Relaxed structures: RhClI2

In a sheet of RhClI2, one I atom in 16 was replaced by Se or Te. All runs used one cell of 32 atoms, in which the atoms and the in-plane lattice relaxed.

A sheet of RhClI2, relaxed in HSE06:
32
Lattice="13.0387 0.0064 0 -6.0991 11.5243 0 0 0 16.0296" pbc="T T F"
I 2.828 0.858 6.526
I 9.347 0.861 6.526
I -0.566 2.9 6.526
I 5.953 2.903 6.526
I -0.222 6.62 6.526
I 6.297 6.623 6.526
I -3.616 8.662 6.526
I 2.904 8.665 6.526
Cl 3.014 5.008 6.697
Cl 9.533 5.011 6.697
Cl -0.035 10.77 6.697
Cl 6.484 10.774 6.697
Rh 4.989 0.924 8.015
Rh 11.508 0.928 8.015
Rh -1.519 4.841 8.015
Rh 5 4.844 8.015
Rh 1.939 6.686 8.015
Rh 8.459 6.69 8.015
Rh -4.569 10.603 8.015
Rh 1.951 10.606 8.015
Cl 0.456 0.757 9.333
Cl 6.975 0.76 9.333
Cl -2.594 6.519 9.333
Cl 3.925 6.523 9.333
I 4.036 2.865 9.503
I 10.555 2.868 9.503
I 0.642 4.908 9.503
I 7.162 4.911 9.503
I 0.986 8.627 9.503
I 7.506 8.631 9.503
I -2.407 10.67 9.503
I 4.112 10.673 9.503

A sheet of RhClI2, relaxed in PBEsol:
32
Lattice="12.8983 -0.0151 0 -6.0524 11.3901 0 0 0 16.0296" pbc="T T F"
I 2.789 0.862 6.533
I 9.238 0.855 6.533
I -0.544 2.868 6.533
I 5.905 2.861 6.533
I 6.212 6.55 6.533
I -0.237 6.557 6.533
I -3.57 8.563 6.533
I 2.879 8.556 6.533
Cl 2.962 4.921 6.706
Cl 9.411 4.914 6.706
Cl -0.064 10.616 6.706
Cl 6.385 10.609 6.706
Rh 4.934 0.904 8.015
Rh 11.383 0.897 8.015
Rh -1.511 4.783 8.015
Rh 4.938 4.776 8.015
Rh 1.908 6.599 8.015
Rh 8.357 6.592 8.015
Rh -4.537 10.478 8.015
Rh 1.912 10.471 8.015
Cl 0.461 0.766 9.324
Cl 6.91 0.759 9.324
Cl -2.565 6.461 9.324
Cl 3.884 6.454 9.324
I 3.967 2.819 9.496
I 10.416 2.812 9.496
I 0.634 4.825 9.496
I 7.083 4.818 9.496
I 0.941 8.514 9.496
I 7.39 8.507 9.496
I -2.392 10.52 9.496
I 4.057 10.513 9.496

A sheet of RhClI2, relaxed in r2SCAN:
32
Lattice="13.0639 -0.0027 0 -6.119 11.5422 0 0 0 16.0296" pbc="T T F"
I 2.826 0.87 6.512
I 9.358 0.868 6.512
I -0.555 2.905 6.512
I 5.977 2.903 6.512
I -0.233 6.641 6.512
I 6.299 6.639 6.512
I -3.614 8.676 6.512
I 2.918 8.674 6.512
Cl 3.009 4.999 6.69
Cl 9.541 4.998 6.69
Cl -0.051 10.771 6.69
Cl 6.481 10.769 6.69
Rh 4.993 0.925 8.015
Rh 11.525 0.923 8.015
Rh -1.521 4.845 8.015
Rh 5.011 4.844 8.015
Rh 1.934 6.696 8.015
Rh 8.465 6.695 8.015
Rh -4.58 10.616 8.015
Rh 1.952 10.615 8.015
Cl 0.464 0.77 9.34
Cl 6.996 0.769 9.34
Cl -2.596 6.541 9.34
Cl 3.936 6.54 9.34
I 4.027 2.865 9.518
I 10.559 2.864 9.518
I 0.646 4.9 9.518
I 7.178 4.899 9.518
I 0.968 8.636 9.518
I 7.5 8.635 9.518
I -2.413 10.671 9.518
I 4.118 10.67 9.518

Se substituting for I in a sheet of RhClI2, 1 in 16, spin-polarized, relaxed in HSE06:
32
Lattice="13.0303 0.0134 0 -6.0892 11.4396 0 0 0 16.0296" pbc="T T F"
I -0.206 6.404 6.441
I 9.358 0.892 6.54
I 5.989 2.901 6.534
I 6.317 6.604 6.508
I -3.581 8.638 6.518
I 2.866 8.586 6.465
I 2.794 0.952 6.56
Cl 3.052 4.939 6.668
Cl 9.534 4.933 6.713
Cl -0.052 10.723 6.662
Cl 6.515 10.802 6.675
Se -0.673 2.832 6.797
Rh 4.986 0.947 8.019
Rh -1.504 4.696 8.017
Rh 5.022 4.836 8.01
Rh 1.931 6.597 7.959
Rh 8.481 6.663 8.002
Rh 1.94 10.518 7.982
Rh -4.553 10.567 8.017
Rh 11.515 0.988 8.052
Cl 6.971 0.74 9.325
Cl -2.57 6.503 9.314
Cl 3.908 6.512 9.297
Cl 0.453 0.769 9.381
I 0.916 8.533 9.407
I 4.081 2.879 9.54
I 0.679 4.802 9.474
I 7.171 4.92 9.512
I 7.511 8.594 9.479
I 4.085 10.519 9.496
I -2.401 10.614 9.513
I 10.52 2.844 9.597

Se substituting for I in a sheet of RhClI2, 1 in 16, spin-polarized, relaxed in PBEsol:
32
Lattice="12.8674 0.0059 0 -6.0196 11.3209 0 0 0 16.0296" pbc="T T F"
I -0.202 6.34 6.433
I 9.226 0.886 6.547
I 5.927 2.875 6.546
I 6.233 6.548 6.519
I -3.508 8.548 6.533
I 2.838 8.5 6.47
I 2.723 0.978 6.588
Cl 3.007 4.873 6.681
Cl 9.406 4.862 6.72
Cl -0.083 10.607 6.669
Cl 6.417 10.647 6.681
Se -0.672 2.782 6.759
Rh 4.908 0.949 8.025
Rh 11.379 0.962 8.042
Rh -1.464 4.629 8.001
Rh 4.961 4.788 8.019
Rh 1.905 6.533 7.959
Rh 8.383 6.585 8.002
Rh -4.502 10.45 8.023
Rh 1.898 10.406 7.978
Cl 6.889 0.749 9.315
Cl -2.509 6.44 9.302
Cl 3.87 6.472 9.293
Cl 0.454 0.761 9.382
I 0.858 8.441 9.389
I 4.01 2.857 9.546
I 0.684 4.746 9.475
I 7.098 4.847 9.509
I 7.399 8.487 9.477
I 4.027 10.384 9.489
I -2.373 10.496 9.518
I 10.381 2.799 9.583

Se substituting for I in a sheet of RhClI2, 1 in 16, spin-polarized, relaxed in r2SCAN:
32
Lattice="13.0479 0.0113 0 -6.0994 11.4607 0 0 0 16.0296" pbc="T T F"
I -0.207 6.416 6.416
I 2.878 8.603 6.448
I 9.361 0.899 6.525
I 6.008 2.908 6.522
I 6.322 6.629 6.495
I -3.564 8.653 6.508
I 2.778 0.976 6.555
Cl 3.053 4.938 6.663
Cl 9.541 4.929 6.707
Cl -0.067 10.738 6.652
Cl 6.516 10.801 6.665
Se -0.681 2.827 6.77
Rh 4.981 0.958 8.022
Rh 11.535 0.996 8.042
Rh -1.488 4.684 8.006
Rh 5.036 4.844 8.014
Rh 1.928 6.614 7.958
Rh 8.492 6.676 8.004
Rh 1.94 10.533 7.98
Rh -4.555 10.582 8.02
Cl 6.985 0.753 9.331
Cl -2.559 6.521 9.321
Cl 3.921 6.541 9.306
Cl 0.459 0.777 9.392
I 0.889 8.547 9.413
I 0.689 4.804 9.493
I 7.191 4.917 9.529
I 7.509 8.606 9.495
I 4.089 10.522 9.514
I -2.402 10.628 9.533
I 10.525 2.842 9.613
I 4.074 2.889 9.561

Te substituting for I in a sheet of RhClI2, 1 in 16, spin-polarized, relaxed in HSE06:
32
Lattice="13.035 0.0104 0 -6.0938 11.517 0 0 0 16.0296" pbc="T T F"
I 2.795 0.913 6.547
I 9.359 0.864 6.537
I 5.976 2.91 6.537
I -0.206 6.542 6.467
I 6.307 6.623 6.509
I -3.593 8.675 6.529
I 2.893 8.661 6.507
Te -0.576 2.861 6.632
Cl 3.036 4.992 6.675
Cl 9.541 5.004 6.71
Cl -0.052 10.79 6.674
Cl 6.503 10.799 6.688
Rh 4.981 0.944 8.018
Rh 11.525 0.942 8.035
Rh -1.499 4.798 8.005
Rh 5.014 4.854 8.012
Rh 1.939 6.666 7.978
Rh 8.466 6.706 8.014
Rh -4.559 10.61 8.019
Rh 1.935 10.589 8.007
Cl 6.96 0.747 9.329
Cl 3.919 6.536 9.309
Cl 0.46 0.752 9.362
Cl -2.613 6.564 9.355
I 0.93 8.597 9.439
I 4.064 2.884 9.526
I 10.562 2.87 9.523
I 0.675 4.869 9.474
I 7.166 4.941 9.509
I 7.495 8.644 9.484
I 4.058 10.609 9.55
I -2.404 10.68 9.512

Te substituting for I in a sheet of RhClI2, 1 in 16, spin-polarized, relaxed in PBEsol:
32
Lattice="12.8666 0.002 0 -6.0225 11.3929 0 0 0 16.0296" pbc="T T F"
I 9.226 0.867 6.546
I 5.906 2.881 6.544
I -0.204 6.475 6.461
I 6.221 6.56 6.515
I -3.52 8.582 6.541
I 2.866 8.575 6.511
I 2.715 0.942 6.58
Te -0.551 2.807 6.604
Cl 2.984 4.922 6.689
Cl 9.413 4.923 6.715
Cl 6.396 10.637 6.7
Cl -0.086 10.669 6.68
Rh 4.897 0.945 8.023
Rh 11.381 0.917 8.031
Rh -1.458 4.727 7.991
Rh 4.947 4.802 8.017
Rh 1.913 6.601 7.978
Rh 8.363 6.619 8.01
Rh -4.51 10.486 8.027
Rh 1.892 10.477 8.001
Cl 6.874 0.759 9.316
Cl -2.55 6.495 9.338
Cl 3.883 6.493 9.302
Cl 0.457 0.737 9.374
I 0.873 8.505 9.422
I 10.421 2.826 9.512
I 3.989 2.862 9.532
I 0.679 4.815 9.48
I 7.09 4.859 9.499
I 7.377 8.526 9.48
I 3.999 10.473 9.542
I -2.376 10.555 9.516

Te substituting for I in a sheet of RhClI2, 1 in 16, spin-polarized, relaxed in r2SCAN:
32
Lattice="13.0495 0.0046 0 -6.1058 11.5385 0 0 0 16.0296" pbc="T T F"
I -0.211 6.561 6.448
I 2.785 0.93 6.539
I 9.36 0.87 6.522
I 5.992 2.914 6.525
I 6.307 6.643 6.495
I -3.581 8.69 6.518
I 2.906 8.676 6.494
Te -0.578 2.86 6.6
Cl 3.03 4.988 6.672
Cl 9.544 4.998 6.702
Cl -0.068 10.799 6.668
Cl 6.497 10.795 6.68
Rh 11.54 0.949 8.023
Rh 4.977 0.95 8.021
Rh -1.487 4.789 7.993
Rh 5.022 4.857 8.015
Rh 1.935 6.682 7.98
Rh 8.471 6.715 8.015
Rh -4.564 10.624 8.021
Rh 1.935 10.603 8.008
Cl 6.974 0.759 9.337
Cl 3.929 6.56 9.319
Cl 0.465 0.761 9.371
Cl -2.604 6.583 9.36
I 4.054 2.89 9.546
I 10.562 2.867 9.533
I 0.678 4.873 9.495
I 7.182 4.933 9.524
I 0.906 8.611 9.452
I 7.487 8.652 9.5
I -2.408 10.691 9.532
I 4.063 10.615 9.568
